Relaxed crystal structures

NdOs2GeC (Cmcm), relaxed in r2SCAN:
{"group": "Cmcm", "cell": {"a": 4.042, "b": 11.097, "c": 7.272}, "sites": [["Nd", "4c", 0, 0.451, 0.25], ["Os", "8f", 0, 0.1642, 0.0603], ["Ge", "4c", 0, 0.7316, 0.25], ["C", "4a", 0, 0, 0]]}

Pd5GeSb (P4/mmm), relaxed in r2SCAN:
{"group": "P4/mmm", "cell": {"a": 4.022, "c": 7.025}, "sites": [["Pd", "1a", 0, 0, 0], ["Pd", "4i", 0, 0.5, 0.2884], ["Ge", "1b", 0, 0, 0.5], ["Sb", "1c", 0.5, 0.5, 0]]}

Pr2Ni3Ge5 (Ibam), relaxed in r2SCAN:
{"group": "Ibam", "cell": {"a": 9.787, "b": 11.806, "c": 5.979}, "sites": [["Pr", "8j", 0.2388, 0.3684, 0], ["Ni", "4a", 0, 0, 0.25], ["Ni", "8j", 0.1092, 0.6334, 0], ["Ge", "4b", 0.5, 0, 0.25], ["Ge", "8g", 0, 0.2379, 0.25], ["Ge", "8j", 0.1513, 0.1032, 0]]}

Pr2Ni3Ge5 (Ibam), relaxed in PBEsol:
{"group": "Ibam", "cell": {"a": 9.725, "b": 11.715, "c": 5.924}, "sites": [["Pr", "8j", 0.2379, 0.3672, 0], ["Ni", "4a", 0, 0, 0.25], ["Ni", "8j", 0.1086, 0.6341, 0], ["Ge", "4b", 0.5, 0, 0.25], ["Ge", "8g", 0, 0.2358, 0.25], ["Ge", "8j", 0.1537, 0.1017, 0]]}

Tb3Be2Ge4 (C2/m), relaxed in r2SCAN:
{"group": "C2/m", "cell": {"a": 10.725, "b": 3.966, "c": 7.994, "beta": 99.29}, "sites": [["Tb", "2a", 0, 0, 0], ["Tb", "4i", 0.3359, 0, 0.3338], ["Be", "4i", 0.3921, 0, 0.718], ["Ge", "4i", 0.0633, 0, 0.3812], ["Ge", "4i", 0.2886, 0, 0.9336]]}

Tb3Be2Ge4 (C2/m), relaxed in r2SCAN:
{"group": "C2/m", "cell": {"a": 10.838, "b": 4.005, "c": 8.225, "beta": 109.45}, "sites": [["Tb", "2c", 0, 0, 0.5], ["Tb", "4i", 0.6201, 0, 0.1864], ["Be", "4i", 0.3114, 0, 0.1524], ["Ge", "4i", 0.8967, 0, 0.1082], ["Ge", "4i", 0.2866, 0, 0.4306]]}

SrIr4Ga2Ge4 (I-42m), relaxed in r2SCAN:
{"group": "I-42m", "cell": {"a": 6.685, "c": 8.933}, "sites": [["Sr", "2a", 0, 0, 0], ["Ir", "8i", 0.1668, 0.1668, 0.4066], ["Ga", "4c", 0, 0.5, 0], ["Ge", "8i", 0.1823, 0.1823, 0.6947]]}

LaVGe3 (P63/mmc), relaxed in r2SCAN:
{"group": "P6_3/mmc", "cell": {"a": 6.26, "c": 5.814}, "sites": [["La", "2c", "1/3", "2/3", 0.25], ["V", "2a", 0, 0, 0], ["Ge", "6h", 0.803, 0.606, 0.25]]}
